Relaxed structures from a DFT study of these cases:
- Ca2TiO4 (Pbca)
- Ruddlesden-Popper Ca2TiO4; stress-free
- perovskite CaTiO3; stress-free
- rock-salt CaO; stress-free

They can include metastable forms, forms that only their symmetry keeps from distorting, and reference structures, such as a clean host or a free molecule. Many lattices were held, and may come from another functional. Learned potentials proposed many of the starting structures, and made any amorphous part.

A crystal, started in the Ruddlesden–Popper n = 1 structure (Ca2TiO4), loosely relaxed in PBEsol with the lattice free:
{"group": "P2_1/c", "cell": {"a": 5.409, "b": 5.41, "c": 11.721, "beta": 90.2}, "sites": [["Ca", "4e", 0.0207, 0.5218, 0.8519], ["Ca", "4e", 0.4855, 0.5136, 0.3524], ["O", "4e", 0.0405, 0.5452, 0.3352], ["O", "4e", 0.2191, 0.7188, 0.0255], ["O", "4e", 0.2825, 0.2175, 0.9999], ["O", "4e", 0.454, 0.542, 0.8351], ["Ti", "2a", 0, 0, 0], ["Ti", "2d", 0.5, 0, 0.5]]}

A crystal, started in the Ruddlesden–Popper n = 1 structure (Ca2TiO4), loosely relaxed in PBEsol with the lattice free:
{"group": "P2_1/c", "cell": {"a": 6.453, "b": 5.407, "c": 5.365, "beta": 113.65}, "sites": [["Ca", "4e", 0.2032, 0.5147, 0.8294], ["O", "4e", 0.1726, 0.5575, 0.356], ["O", "4e", 0.463, 0.2099, 0.6914], ["Ti", "2b", 0.5, 0, 0]]}

A crystal, started in the Ruddlesden–Popper n = 1 structure (Ca2TiO4), relaxed in PBEsol with the lattice free:
{"group": "Pbca", "cell": {"a": 5.387, "b": 11.78, "c": 5.4}, "sites": [["Ca", "8c", 0.0332, 0.6488, 0.5125], ["O", "8c", 0.0174, 0.1639, 0.5601], ["O", "8c", 0.2094, 0.02, 0.2099], ["Ti", "4b", 0, 0, 0.5]]}

A crystal, started in the Ruddlesden–Popper n = 1 structure (Ca2TiO4), relaxed in r2SCAN+rVV10 with the lattice free:
{"group": "Pbca", "cell": {"a": 5.361, "b": 11.886, "c": 5.393}, "sites": [["Ca", "8c", 0.0266, 0.649, 0.512], ["O", "8c", 0.0133, 0.1637, 0.5529], ["O", "8c", 0.209, 0.0173, 0.2094], ["Ti", "4b", 0, 0, 0.5]]}

A crystal, started in the Ruddlesden–Popper n = 1 structure (Ca2TiO4), relaxed in LDA with the lattice free:
{"group": "Pbca", "cell": {"a": 5.329, "b": 11.668, "c": 5.342}, "sites": [["Ca", "8c", 0.0343, 0.649, 0.5118], ["O", "8c", 0.0178, 0.1643, 0.5611], ["O", "8c", 0.2081, 0.0203, 0.2086], ["Ti", "4b", 0, 0, 0.5]]}
